Relaxed surfaces of YCa2LaGa2O8 (Pmc21)

Miller indices refer to the conventional cell with roughly a = 5.4 Å, b = 12.1 Å, c = 5.4 Å. A slab's termination, or an adsorbate's site, needn't be the most stable one. Unless it was free, the lattice is the bulk crystal's, which may come from another functional.

A (001) slab (8 Ca, 8 Ga, 4 La, 32 O and 4 Y atoms), relaxed in r2SCAN with the first 24 atoms held:
56
Lattice="5.34 0 0 0 11.9073 0 0 0 26.6061" pbc="T T F"
O 0 4.967 11.63
O 2.67 10.966 11.615
Y 0 10.615 11.809
Ga 0 2.937 11.917
La 2.67 4.636 11.879
Ga 2.67 9.05 11.928
Ca 2.67 1.212 12.027
Ca 0 7.245 11.999
O 2.67 6.947 12.172
O 0 0.834 12.332
O 1.306 3.108 13.318
O 4.034 3.108 13.318
O 1.315 9.232 13.288
O 4.025 9.232 13.288
O 2.67 0.941 14.349
O 0 6.94 14.364
Y 0 1.293 14.543
La 2.67 7.271 14.614
Ga 2.67 2.858 14.662
Ca 0 4.662 14.733
Ga 0 8.97 14.651
Ca 2.67 10.695 14.761
O 2.67 4.96 14.906
O 0 11.073 15.066
O 4.623 2.985 8.14
O 1.782 9.09 8.143
O 2.353 1.169 8.711
O 5.17 7.074 8.889
Ga 2.99 2.91 9.092
La 2.767 7.28 9.089
Y 0.212 1.361 9.196
Ga 0.226 8.98 9.197
Ca 0.125 4.757 9.266
O 2.613 4.82 9.307
Ca 2.742 10.836 9.271
O 5.3 11.016 9.49
O 3.943 8.912 10.386
O 1.305 2.782 10.518
O 3.964 2.544 10.675
O 1.212 8.745 10.757
O 1.2 2.702 15.824
O 3.886 8.888 15.843
O 3.933 2.743 16.147
O 1.235 8.826 16.108
O 5.264 4.84 17.274
Y 0.172 10.673 17.275
Ga 0.227 2.812 17.404
La 2.755 4.681 17.377
Ca 0.129 7.244 17.412
O 2.427 10.797 17.416
Ca 2.804 1.161 17.513
Ga 2.954 8.936 17.474
O 2.561 7.053 17.563
O 5.171 0.936 17.65
O 4.58 9.065 18.413
O 1.796 2.961 18.459

A (010) slab (4 Ca, 4 Ga, 2 La, 16 O and 2 Y atoms), relaxed in r2SCAN with the first 8 atoms held:
28
Lattice="5.34 0 0 0 5.468 0 0 0 25.575" pbc="T T F"
Y 0 5.343 11.495
Ca 2.67 2.826 11.575
O 2.67 5.149 11.846
O 0 3.132 11.954
O 0 0.398 13.621
O 2.67 2.415 13.729
Ca 2.67 0.092 14
Y 0 2.609 14.08
O 0 2.401 7.846
O 2.67 0.34 7.882
La 2.67 2.581 8.116
Ca 0 0.123 8.223
O 1.316 4.1 9.656
O 4.024 4.1 9.656
Ga 0 2.721 9.831
Ga 2.67 5.447 9.903
O 1.311 1.349 10.116
O 4.029 1.349 10.116
O 1.311 4.083 15.459
O 4.029 4.083 15.459
Ga 2.67 2.713 15.672
Ga 0 5.455 15.744
O 1.316 1.366 15.919
O 4.024 1.366 15.919
Ca 0 2.857 17.352
La 2.67 5.315 17.459
O 2.67 3.074 17.693
O 0 5.135 17.729

A (001) slab (8 Ca, 8 Ga, 4 La, 32 O and 4 Y atoms), relaxed in r2SCAN with the first 23 atoms held:
56
Lattice="5.34 0 0 0 11.9073 0 0 0 25.6204" pbc="T T F"
O 0 4.967 11.63
O 2.67 10.966 11.615
Y 0 10.615 11.809
Ga 0 2.937 11.917
La 2.67 4.636 11.879
Ga 2.67 9.05 11.928
Ca 2.67 1.212 12.027
Ca 0 7.245 11.999
O 2.67 6.947 12.172
O 0 0.834 12.332
O 1.306 3.108 13.318
O 4.034 3.108 13.318
O 1.315 9.232 13.288
O 4.025 9.232 13.288
O 2.67 0.941 14.349
O 0 6.94 14.364
Y 0 1.293 14.543
La 2.67 7.271 14.614
Ga 2.67 2.858 14.662
Ca 0 4.662 14.733
Ga 0 8.97 14.651
Ca 2.67 10.695 14.761
O 2.67 4.96 14.906
O 0.727 3.044 7.841
O 4.613 3.044 7.841
O 1.487 9.13 8.011
O 3.853 9.13 8.011
O 2.67 1.12 8.805
La 2.67 7.392 8.986
Y 0 1.321 9.124
O 0 6.943 9.136
Ga 2.67 2.892 9.243
Ga 0 8.937 9.153
Ca 2.67 10.774 9.183
Ca 0 4.779 9.254
O 2.67 4.765 9.422
O 0 11.145 9.663
O 1.32 2.626 10.61
O 4.02 2.626 10.61
O 1.278 8.811 10.68
O 4.062 8.811 10.68
O 0 11.049 15.006
O 1.345 2.755 16.081
O 3.995 2.755 16.081
O 1.28 8.884 16.134
O 4.06 8.884 16.134
O 0 5.052 17.017
Ca 0 7.165 17.124
Y 0 10.667 17.103
Ca 2.67 1.148 17.183
La 2.67 4.668 17.222
O 2.67 10.908 17.201
O 0 0.799 17.346
O 2.67 6.879 17.279
Ga 0 2.788 17.533
Ga 2.67 8.924 17.481

A (100) slab (8 Ca, 8 Ga, 4 La, 32 O and 4 Y atoms), relaxed in r2SCAN with the first 24 atoms held:
56
Lattice="5.468 0 0 0 11.9073 0 0 0 26.3287" pbc="T T F"
O 2.415 0.941 11.805
Ca 0.092 1.212 11.805
Ga 2.728 2.858 11.805
La 5.413 4.636 11.805
O 2.972 4.96 11.805
O 0.238 6.947 11.805
La 2.679 7.271 11.805
Ga 5.462 9.05 11.805
Ca 2.826 10.695 11.805
O 5.149 10.966 11.805
O 4.088 2.675 13.16
O 1.384 3.108 13.169
O 4.118 8.799 13.169
O 1.354 9.232 13.16
O 0.398 0.834 14.475
Y 2.609 1.293 14.475
Ga 5.45 2.937 14.475
Ca 2.799 4.662 14.475
O 5.164 4.967 14.475
O 2.43 6.94 14.475
Ca 0.065 7.245 14.475
Ga 2.716 8.97 14.475
Y 5.343 10.615 14.475
O 3.132 11.073 14.475
O 3.694 2.742 8.076
O 0.96 9.165 8.076
O 0.421 0.94 9.123
Ga 5.259 2.907 9.104
Ca 2.87 4.713 9.147
Ca 0.136 7.194 9.147
Ga 2.525 9 9.104
O 3.155 10.967 9.123
Y 2.664 1.259 9.283
O 5.214 4.897 9.29
O 2.48 7.01 9.29
Y 5.398 10.649 9.283
O 1.492 3.104 10.221
O 4.226 8.803 10.221
O 4.194 2.619 10.63
O 1.46 9.288 10.63
O 1.469 3.172 15.633
O 4.204 8.736 15.633
O 4.209 2.734 15.97
O 1.475 9.174 15.97
O 2.507 1 16.893
O 5.241 10.907 16.893
Ca 0.162 1.169 17.021
Ca 2.896 10.738 17.021
La 5.447 4.653 17.113
La 2.713 7.255 17.113
Ga 2.537 2.903 17.16
O 3.019 4.836 17.229
O 0.285 7.071 17.229
Ga 5.271 9.004 17.16
O 0.988 3.006 18.249
O 3.722 8.901 18.249

A (120) slab (12 Ca, 12 Ga, 6 La, 48 O and 6 Y atoms), relaxed in r2SCAN with the first 35 atoms held:
84
Lattice="5.468 0 0 0 15.9952 0 0 0 27.3908" pbc="T T F"
Ca 0.092 6.251 11.545
O 4.118 0.38 11.62
La 2.679 14.327 11.615
O 1.384 8.573 11.795
O 1.354 0.696 11.916
Y 5.343 2.603 11.86
Ca 2.799 10.602 11.861
O 5.164 10.829 12.065
O 3.132 2.945 12.166
Ga 2.728 7.476 12.644
Ga 5.462 15.651 12.803
O 0.398 4.186 13.28
O 2.43 12.297 13.382
O 4.088 6.435 13.531
Y 2.609 4.528 13.586
Ca 0.065 12.524 13.585
O 4.118 14.553 13.651
O 1.384 6.751 13.826
La 5.413 8.799 13.831
Ca 2.826 0.88 13.901
O 1.354 14.881 13.934
O 2.972 9.041 14.047
O 5.149 1.082 14.082
Ga 5.45 5.752 14.684
Ga 2.716 13.809 14.737
O 2.415 2.484 15.34
O 0.238 10.52 15.374
Ca 0.092 2.685 15.52
O 4.088 4.679 15.488
La 2.679 10.761 15.591
O 4.118 12.81 15.596
O 1.384 5.007 15.77
Ca 2.799 7.036 15.836
Y 5.343 15.033 15.835
O 1.354 13.126 15.891
O 0.219 4.08 7.38
O 1.913 12.21 7.729
Ca 2.828 14.205 7.961
Y 5.16 6.007 8.167
O 3.097 6.258 8.489
O 4.955 14.168 8.474
Ga 0.017 3.145 8.862
Ga 2.713 11.113 8.863
O 4.046 9.913 9.265
O 0.377 7.568 9.491
O 2.332 15.681 9.546
O 4.192 2.06 9.577
Y 2.557 7.941 9.749
O 1.408 10.146 9.742
La 0.041 12.402 9.711
Ca 0.02 15.917 9.74
O 1.381 2.516 9.94
Ca 2.809 4.364 9.986
O 5.13 4.661 10.035
O 3.019 12.449 10.231
Ga 2.704 1.282 10.575
Ga 5.417 9.303 10.595
O 2.42 6.023 11.386
O 0.257 14.048 11.396
O 4.064 8.287 11.493
O 5.178 7.283 16.009
O 3.149 15.411 16.14
Ga 2.696 3.899 16.682
Ga 5.462 12.154 16.945
O 0.464 0.756 17.113
O 2.44 8.728 17.422
O 4.132 3.002 17.519
Ca 0.077 8.993 17.482
Y 2.731 0.916 17.7
La 5.362 5.353 17.718
O 4.207 10.898 17.689
Ca 2.774 13.555 17.753
O 2.977 5.696 17.886
O 1.504 11.396 17.926
O 5.087 13.77 17.881
O 1.386 3.21 18.087
Ga 5.449 2.071 18.412
Ga 2.754 10.268 18.621
O 0.261 7.192 19.046
O 2.227 15.292 18.986
O 4.482 1.085 19.516
La 2.51 7.303 19.503
Ca 0.109 15.176 19.458
O 2.869 9.378 20.145

A (131) slab (16 Ca, 16 Ga, 8 La, 64 O and 8 Y atoms), relaxed in r2SCAN with the first 44 atoms held:
112
Lattice="7.6429 0 0 3.5498 16.5271 0 0 0 26.4683" pbc="T T F"
Y 7.372 4.428 11.593
O 9.287 9.892 11.638
La 5.376 12.64 11.611
Ca 9.283 12.6 11.69
O 3.677 1.712 11.797
Ca 3.707 4.381 11.758
Ga 7.367 10.01 11.779
Ga 3.537 10.073 11.828
Ga 1.762 1.866 11.883
Ga 5.592 1.918 11.944
Y 5.416 7.616 12.01
O 5.452 10.165 11.979
O 7.512 2.063 12.056
Ca 1.75 7.452 12.064
Ca 7.327 15.786 12.105
La 3.42 15.863 12.063
O 3.412 6.132 13.045
O 7.393 8.547 13.035
O 1.852 0.417 13.143
O 5.368 3.451 13.115
O 3.332 11.674 13.092
O 9.019 14.42 13.083
O 7.747 5.707 13.331
O 3.627 8.869 13.325
O 7.542 11.406 13.36
O 5.586 14.163 13.362
O 5.618 0.718 13.454
O 2.06 3.18 13.551
Y 3.641 1.779 14.346
O 5.556 7.243 14.391
Ca 5.552 9.951 14.442
La 9.288 9.99 14.364
Ca 7.619 1.731 14.511
Ga 3.636 7.361 14.531
O 3.496 15.59 14.55
Ga 7.449 7.424 14.581
Ga 9.224 15.744 14.636
O 1.721 7.515 14.731
Ga 5.411 15.796 14.697
Ca 5.663 4.803 14.816
Y 1.685 4.966 14.762
La 7.332 13.214 14.815
O 7.331 15.941 14.809
Ca 3.596 13.136 14.857
O 7.301 10.862 8.145
O 3.479 14.58 8.131
O 7.304 16.464 8.135
O 1.683 2.815 8.225
O 1.864 8.33 8.235
O 5.441 6.599 8.337
Ca 7.593 7.096 8.815
O 9.206 12.693 8.949
Ca 5.503 15.245 8.872
La 9.05 15.217 8.878
Y 3.391 7.041 8.993
O 5.389 12.731 9.015
O 7.405 4.623 9.116
O 3.64 4.656 9.077
Ga 7.277 12.492 9.065
Ga 3.488 12.963 9.116
La 3.516 1.9 9.204
Ga 1.694 4.407 9.193
Y 9.04 10.153 9.243
Ga 5.531 4.939 9.262
Ca 5.523 10.101 9.314
Ca 7.577 2.03 9.461
O 3.488 11.163 10.038
O 5.604 3.088 10.225
O 1.656 6.121 10.156
O 7.22 14.261 10.22
O 1.538 0.529 10.343
O 7.141 8.743 10.289
O 5.847 0.296 10.58
O 3.868 8.399 10.607
O 7.385 11.565 10.702
O 1.687 3.463 10.838
O 3.476 13.918 10.821
O 5.653 5.736 11.017
O 7.546 3.679 15.489
O 5.433 11.89 15.593
O 3.688 5.87 15.688
O 7.209 9.012 15.801
O 9.374 14.272 15.806
O 1.577 0.736 15.949
O 3.908 3.095 16.059
O 3.858 8.803 16.081
O 9.341 11.529 16.103
O 5.998 0.588 16.187
O 7.517 6.246 16.357
O 5.407 14.561 16.428
Y 3.406 15.638 16.978
La 5.521 7.376 17.114
Ga 7.548 4.406 17.219
Ca 1.862 7.408 17.238
O 1.86 4.65 17.293
Ga 3.697 4.994 17.337
Ga 5.472 12.766 17.303
Ca 7.497 15.801 17.388
Ca 2.008 2.282 17.537
Y 5.454 2.277 17.522
O 5.574 4.692 17.461
Ca 7.543 10.593 17.454
O 3.515 13.045 17.524
O 7.438 13.046 17.462
Ga 9.282 13.397 17.477
La 3.366 10.53 17.69
O 7.505 2.812 18.187
O 9.204 9.362 18.241
O 3.803 1.249 18.323
O 3.764 6.631 18.272
O 5.508 11.16 18.296
O 9.454 15.046 18.326
